Relaxed surfaces of SrNi2Ga2 (I4/mmm)

Miller indices refer to the conventional cell with roughly a = 4.2 Å, c = 10.2 Å. A slab's termination, or an adsorbate's site, needn't be the most stable one. Unless it was free, the lattice is the bulk crystal's, which may come from another functional.

A (103) slab (12 Ga, 12 Ni and 6 Sr atoms), relaxed in r2SCAN:
30
Lattice="4.1509 0 0 -2.0754 8.1594 0 0 0 30.1549" pbc="T T F"
Ni 2.075 1.742 8.235
Ga 0 7.632 8.269
Sr 2.075 5.123 8.377
Ga 0 2.63 8.605
Ni 0 0.265 9.08
Ni 0 6.738 10.424
Ga 0 4.426 10.85
Sr 2.075 1.895 11.126
Ga 2.075 7.486 11.266
Ni 2.075 5.178 11.719
Ni 0 3.57 13.051
Ga 0 1.251 13.583
Sr 0 6.848 13.741
Ga 2.075 4.3 13.919
Ni 2.075 1.994 14.401
Ni 0 0.312 15.754
Ga 2.075 6.165 16.236
Sr 0 3.618 16.414
Ga 2.075 1.055 16.572
Ni 0 6.895 17.104
Ni 2.075 5.287 18.436
Ga 2.075 2.979 18.889
Sr 0 0.411 19.029
Ga 0 6.039 19.305
Ni 0 3.727 19.731
Ni 2.075 2.041 21.075
Ga 0 7.835 21.55
Sr 2.075 5.342 21.778
Ni 0 0.564 21.92
Ga 0 2.834 21.886

A (112) slab (12 Ga, 12 Ni and 6 Sr atoms), relaxed in r2SCAN:
30
Lattice="6.0352 0 0 0 5.8702 0 0 0 29.6906" pbc="T T F"
Ga 2.638 0 7.775
Sr 4.486 2.935 8.161
Ni 1.443 1.756 8.662
Ni 1.443 4.114 8.662
Ga 5.936 0 8.983
Ga 2.094 2.935 10.543
Ni 0.202 1.487 10.845
Ni 0.202 4.383 10.845
Sr 3.273 0 10.996
Ga 4.56 2.935 11.679
Ga 0.407 0 12.691
Ni 4.801 1.482 13.536
Ni 4.801 4.388 13.536
Sr 1.748 2.935 13.651
Ga 3.127 0 14.3
Ga 4.986 2.935 15.391
Sr 0.331 0 16.04
Ni 3.312 1.453 16.154
Ni 3.312 4.418 16.154
Ga 1.671 2.935 16.999
Ga 3.553 0 18.012
Sr 4.84 2.935 18.694
Ni 1.877 1.448 18.846
Ni 1.877 4.422 18.846
Ga 6.019 0 19.148
Ga 2.178 2.935 20.708
Ni 0.636 1.179 21.028
Ni 0.636 4.691 21.028
Sr 3.628 0 21.53
Ga 5.475 2.935 21.916

A (101) slab (8 Ga, 8 Ni and 4 Sr atoms), relaxed in r2SCAN:
20
Lattice="4.1509 0 0 -2.0754 5.6671 0 0 0 29.745" pbc="T T F"
Ga 2.075 0.618 7.874
Ni 0 1.053 8.705
Sr 2.075 3.784 8.881
Ni 2.075 0.852 10.245
Ga 0 2.042 10.753
Ga 0 4.558 11.502
Ni 0 0.024 11.92
Sr 2.075 2.588 13.07
Ni 0 5.048 13.835
Ga 0 0.377 14.249
Ga 0 3.356 15.496
Ni 2.075 4.353 15.909
Sr 2.075 1.146 16.675
Ni 0 3.709 17.825
Ga 2.075 4.842 18.243
Ga 0 1.692 18.992
Ni 2.075 2.882 19.5
Sr 0 5.617 20.864
Ni 0 2.681 21.04
Ga 2.075 3.116 21.871

A (001) slab (12 Ga, 12 Ni and 6 Sr atoms), relaxed in r2SCAN:
30
Lattice="5.8702 0 0 0 5.8702 0 0 0 31.2203" pbc="T T F"
Sr 0 0 8.085
Ga 2.935 0 9.348
Ga 0 2.935 9.322
Ni 1.506 1.515 10.403
Ni 4.364 1.515 10.403
Ni 1.506 4.355 10.403
Ni 4.364 4.355 10.403
Ga 0 0 11.458
Ga 2.935 2.935 11.616
Sr 2.935 0 13.011
Sr 0 2.935 13.014
Ga 0 0 14.465
Ga 2.935 2.935 14.49
Ni 1.459 1.468 15.61
Ni 4.411 1.468 15.61
Ni 1.459 4.403 15.61
Ni 4.411 4.403 15.61
Ga 2.935 0 16.731
Ga 0 2.935 16.756
Sr 0 0 18.206
Sr 2.935 2.935 18.209
Ga 2.935 0 19.604
Ga 0 2.935 19.762
Ni 1.506 1.42 20.817
Ni 4.364 1.42 20.817
Ni 1.506 4.45 20.817
Ni 4.364 4.45 20.817
Ga 0 0 21.898
Ga 2.935 2.935 21.872
Sr 0 2.935 23.135

A (001) slab (6 Ga, 6 Ni and 3 Sr atoms), relaxed in r2SCAN with the first 5 atoms held:
15
Lattice="4.1509 0 0 0 4.1509 0 0 0 29.7116" pbc="T T F"
Ga 2.075 2.075 12.973
Ni 2.075 0 14.101
Ni 0 2.075 14.101
Ga 0 0 15.229
Sr 2.075 2.075 16.738
Ga 0 0 7.849
Ni 2.075 0 8.917
Ni 0 2.075 8.917
Ga 2.075 2.075 10.028
Sr 0 0 11.495
Ga 0 0 18.248
Ni 2.075 0 19.373
Ni 0 2.075 19.373
Ga 2.075 2.075 20.512
Sr 0 0 21.806

A (105) slab (24 Ga, 24 Ni and 12 Sr atoms), relaxed in r2SCAN:
60
Lattice="8.3018 0 0 -2.0754 11.6402 0 0 0 26.6829" pbc="T T F"
Sr -0.009 0.238 7.907
Ga 2.149 2.522 8.189
Ga 6.144 2.526 8.195
Ni 2.069 4.735 8.714
Ni 6.228 4.738 8.722
Ni -0.002 3.121 9.114
Ni 4.145 3.094 9.261
Ga 0.001 5.526 9.256
Ga 4.145 5.495 9.284
Sr 2.08 8.007 9.61
Sr 6.217 7.962 9.686
Ga 0.019 10.528 9.97
Ga 4.127 10.522 9.989
Ni 2.122 1.225 10.124
Ni 6.178 1.221 10.126
Ni 6.227 11.016 10.944
Ni 2.07 11.081 10.953
Ga -0.001 1.744 11.056
Ga 4.15 1.771 11.207
Sr 2.064 4.26 11.567
Sr 6.237 4.255 11.57
Ga 0.006 6.806 11.877
Ga 4.144 6.786 11.902
Ni -0.006 9.177 11.88
Ni 4.159 9.156 11.892
Ni 2.071 7.338 12.871
Ni 6.23 7.308 12.889
Ga 2.076 9.699 12.874
Ga 6.227 9.674 12.906
Sr 2.04 0.539 13.341
Sr 6.262 0.538 13.342
Ga -0.001 3.044 13.777
Ga 4.15 3.019 13.809
Ni -0.004 5.41 13.793
Ni 4.155 5.38 13.812
Ni 6.232 3.541 14.803
Ni 2.068 3.562 14.791
Ga 2.082 5.932 14.78
Ga 6.22 5.912 14.806
Sr -0.01 8.463 15.113
Sr 4.163 8.458 15.116
Ga 2.077 10.946 15.476
Ga 6.227 10.974 15.627
Ni 4.157 1.637 15.73
Ni 0 1.702 15.739
Ni 0.049 11.497 16.557
Ni 4.105 11.493 16.559
Ga 2.1 2.196 16.694
Ga 6.207 2.19 16.713
Sr 0.01 4.756 16.997
Sr 4.146 4.711 17.073
Ga 2.081 7.223 17.399
Ga 6.225 7.192 17.426
Ni 2.081 9.624 17.422
Ni 6.228 9.597 17.569
Ni -0.001 7.98 17.961
Ni 4.157 7.983 17.969
Ga 0.082 10.192 18.488
Ga 4.077 10.195 18.494
Sr 0.009 0.84 18.776

A (213) slab (14 Ga, 14 Ni and 7 Sr atoms), relaxed in r2SCAN:
35
Lattice="6.0352 0 0 1.4274 9.1712 0 0 0 26.07" pbc="T T F"
Sr 4.552 1.927 7.841
Ni 1.333 0.945 8.199
Ga 3.179 4.871 8.297
Ga 1.743 8.021 8.311
Ni 1.487 3.334 8.664
Ga 5.602 4.626 9.248
Ni 1.459 5.97 9.309
Sr 4.672 7.713 9.713
Ni 0.209 0.294 10.246
Ga 2.159 1.715 10.157
Ni 6.208 2.943 10.821
Ga 1.728 7.302 11.238
Ga 4.474 1.391 11.266
Ni 6.201 5.488 11.445
Sr 3.163 4.324 11.584
Ni 6.267 8.592 12.498
Sr 1.753 0.667 13.035
Ga 4.825 6.767 12.988
Ga 6.143 3.738 13.082
Ni 4.701 1.913 13.572
Sr 1.77 6.18 14.486
Ni 4.767 5.016 14.625
Ga 3.205 3.203 14.832
Ga 6.494 9.113 14.804
Ni 4.761 7.561 15.249
Ni 3.296 1.039 15.824
Ga 2.774 8.79 15.913
Sr 6.296 2.791 16.357
Ni 3.474 4.534 16.761
Ga 5.367 5.878 16.822
Ni 3.446 7.17 17.406
Ga 3.19 2.483 17.759
Ga 1.754 5.633 17.773
Ni 2.173 0.388 17.871
Sr 6.416 8.577 18.229

A (213) slab (22 Ga, 22 Ni and 11 Sr atoms), relaxed in r2SCAN:
55
Lattice="6.0352 0 0 1.4274 9.1712 0 0 0 32.6362" pbc="T T F"
Sr 4.626 1.959 7.751
Ni 1.408 0.991 8.168
Ga 3.27 4.907 8.211
Ga 1.78 8.085 8.291
Ni 1.592 3.371 8.586
Ga 5.699 4.65 9.122
Ni 1.548 6.004 9.239
Sr 4.717 7.777 9.602
Ga 2.271 1.774 10.114
Ni 0.301 0.362 10.216
Ni 6.342 2.967 10.736
Ga 4.556 1.508 11.17
Ga 1.658 7.372 11.187
Ni 6.329 5.424 11.323
Sr 3.325 4.459 11.476
Ni 6.444 8.852 12.515
Ga 5.121 6.905 12.748
Ga 6.541 3.757 13.002
Sr 1.908 0.664 13.052
Ni 4.888 2.174 13.455
Ni 4.908 5.038 14.167
Ga 3.224 3.387 14.594
Sr 1.876 6.361 14.628
Ga 5.178 0.209 14.777
Ni 4.942 7.721 14.939
Ni 3.44 1.375 15.812
Sr 6.361 2.767 16.318
Ga 3.258 8.858 16.258
Ga 4.855 5.848 16.378
Ni 3.246 4.159 16.824
Ni 3.172 6.985 17.697
Ga 1.508 5.326 17.859
Ga 3.462 2.147 18.042
Sr 6.238 8.345 18.008
Ni 1.778 0.497 18.47
Ni 1.798 3.361 19.182
Ga 6.18 1.777 19.635
Sr 4.778 4.871 19.584
Ga 2.993 7.801 19.888
Ni 1.67 5.854 20.121
Sr 3.361 1.075 21.161
Ni 0.357 0.111 21.313
Ga 6.455 7.334 21.449
Ga 2.13 4.026 21.466
Ni 6.38 2.567 21.9
Ni 6.386 5.172 22.42
Ga 4.415 3.76 22.522
Sr 3.397 6.929 23.034
Ni 6.566 8.702 23.397
Ga 0.987 0.885 23.514
Ni 5.094 2.163 24.051
Ga 6.333 6.62 24.345
Ga 3.417 0.628 24.425
Ni 5.279 4.543 24.469
Sr 2.06 3.576 24.885

A (105) slab (12 Ga, 12 Ni and 6 Sr atoms), relaxed in r2SCAN with the first 13 atoms held:
30
Lattice="4.1509 0 0 -2.0754 11.6402 0 0 0 26.2782" pbc="T T F"
Ni 2.075 10.985 10.991
Ga 0 1.706 11.056
Sr 2.075 4.239 11.461
Ga 0 6.773 11.866
Ni 0 9.134 11.931
Ni 2.075 7.284 12.871
Ga 2.075 9.645 12.937
Sr 2.075 0.539 13.341
Ga 0 3.073 13.746
Ni 0 5.434 13.812
Ni 2.075 3.584 14.752
Ga 2.075 5.945 14.817
Sr 0 8.479 15.222
Sr 0 0.174 7.926
Ga 2.075 2.543 8.116
Ni 2.075 4.754 8.617
Ni 0 3.103 9.118
Ga 0 5.518 9.17
Sr 2.075 7.961 9.651
Ga 0 10.454 9.987
Ni 2.075 1.19 10.056
Ga 2.075 10.992 15.52
Ni 0 1.709 15.688
Ni 0 11.561 16.473
Ga 2.075 2.22 16.666
Sr 0 4.805 17.085
Ni 2.075 9.771 17.526
Ga 2.075 7.36 17.563
Ni 0 8.206 18.056
Ga 0 10.467 18.495

A (109) slab (20 Ga, 20 Ni and 10 Sr atoms), relaxed in r2SCAN with the first 21 atoms held:
50
Lattice="4.1509 0 0 -2.0754 19.4091 0 0 0 28.0454" pbc="T T F"
Ni 2.075 11.571 11.605
Ga 2.075 5.273 12.211
Ni 0 9.574 12.169
Sr 2.075 18.28 12.451
Ni 2.075 7.577 12.733
Ga 0 11.878 12.691
Ga 2.075 1.278 13.339
Ni 0 5.579 13.297
Sr 2.075 14.285 13.579
Ga 0 7.883 13.818
Ni 2.075 3.582 13.861
Ni 0 1.585 14.425
Ga 0 16.692 14.467
Sr 2.075 10.29 14.706
Ga 0 3.888 14.946
Ni 0 18.996 14.988
Ga 0 12.698 15.595
Ni 2.075 16.999 15.552
Sr 2.075 6.296 15.834
Ni 0 15.002 16.116
Ga 2.075 19.303 16.074
Ga 0 1.542 7.781
Ni 0 3.678 8.648
Ni 2.075 2.038 8.843
Ga 2.075 17.221 8.877
Ga 2.075 4.407 9.298
Ni 0 0.036 9.518
Ni 0 17.561 9.958
Ga 2.075 13.326 10.055
Sr 0 6.837 10.218
Ni 2.075 15.605 10.547
Ga 2.075 0.444 10.56
Ga 2.075 9.304 11.143
Ni 0 13.606 11.09
Sr 0 2.851 11.386
Ga 0 15.892 11.626
Ga 0 8.682 16.7
Ni 2.075 12.981 16.682
Sr 2.075 2.289 16.881
Ni 0 10.979 17.245
Ga 2.075 15.293 17.211
Ga 0 4.589 17.828
Ni 2.075 9.003 17.788
Sr 0 17.632 17.858
Ni 0 6.947 18.343
Ga 2.075 11.309 18.348
Ni 2.075 5.229 18.523
Sr 0 13.641 19.011
Ga 2.075 7.307 19.434
Sr 0 9.6 20.108

A (107) slab (16 Ga, 16 Ni and 8 Sr atoms), relaxed in r2SCAN with the first 14 atoms held:
40
Lattice="4.1509 0 0 -2.0754 15.4555 0 0 0 26.7264" pbc="T T F"
Ni 0 10.351 11.593
Ga 2.075 6.064 11.949
Ga 0 12.687 11.945
Ni 2.075 8.4 12.301
Sr 2.075 15.153 12.655
Ni 0 6.449 13.009
Ga 2.075 2.163 13.365
Ga 0 8.785 13.361
Ni 2.075 4.498 13.717
Sr 2.075 11.251 14.071
Ni 0 2.547 14.425
Ga 0 4.883 14.778
Ga 0 13.716 14.781
Ni 2.075 0.597 15.134
Ga 0 2.022 7.669
Ni 0 4.15 8.534
Sr 0 11.634 8.676
Ni 2.075 2.567 8.79
Ga 2.075 4.95 9.096
Ga 2.075 14.065 9.14
Ni 0 0.848 9.637
Sr 0 7.436 9.877
Ni 0 14.343 10.217
Ga 2.075 9.981 10.541
Ga 2.075 1.2 10.695
Ni 2.075 12.389 10.826
Sr 0 3.632 11.343
Sr 2.075 7.316 15.383
Ni 2.075 14.015 15.9
Ga 0 9.748 16.032
Ga 0 0.966 16.186
Ni 0 12.061 16.51
Sr 2.075 3.511 16.849
Ni 2.075 10.099 17.089
Ga 0 5.997 17.631
Ga 2.075 12.339 17.586
Ni 0 8.381 17.936
Sr 0 14.77 18.051
Ni 2.075 6.798 18.193
Ga 2.075 8.926 19.057

A (107) slab (16 Ga, 16 Ni and 8 Sr atoms), relaxed in r2SCAN with the first 16 atoms held:
40
Lattice="4.1509 0 0 -2.0754 15.4555 0 0 0 27.4365" pbc="T T F"
Ni 0 10.351 11.593
Ga 2.075 6.064 11.949
Ga 0 12.687 11.945
Ni 2.075 8.4 12.301
Sr 2.075 15.152 12.655
Ni 0 6.449 13.009
Ga 2.075 2.162 13.365
Ga 0 8.785 13.361
Ni 2.075 4.498 13.717
Sr 2.075 11.251 14.071
Ni 0 2.547 14.425
Ga 0 4.883 14.778
Ga 0 13.716 14.781
Ni 2.075 0.596 15.134
Sr 2.075 7.349 15.488
Ni 2.075 14.101 15.842
Ga 0 2.037 7.785
Ni 0 4.22 8.521
Ni 2.075 2.6 8.828
Ga 2.075 4.995 9.118
Ga 2.075 13.881 9.152
Ni 0 0.685 9.643
Sr 0 7.492 9.855
Ni 0 14.28 10.204
Ga 2.075 10.038 10.594
Ga 2.075 1.145 10.667
Ni 2.075 12.35 10.906
Sr 0 3.598 11.312
Ga 0 0.99 16.196
Ga 0 9.79 16.177
Ni 0 12.122 16.55
Sr 2.075 3.432 16.826
Ni 2.075 10.191 17.239
Ga 0 5.795 17.602
Ga 2.075 12.534 17.616
Ni 0 8.182 17.946
Sr 0 14.901 18.1
Ni 2.075 6.484 18.248
Ga 2.075 8.622 19.007
Sr 0 10.958 19.502
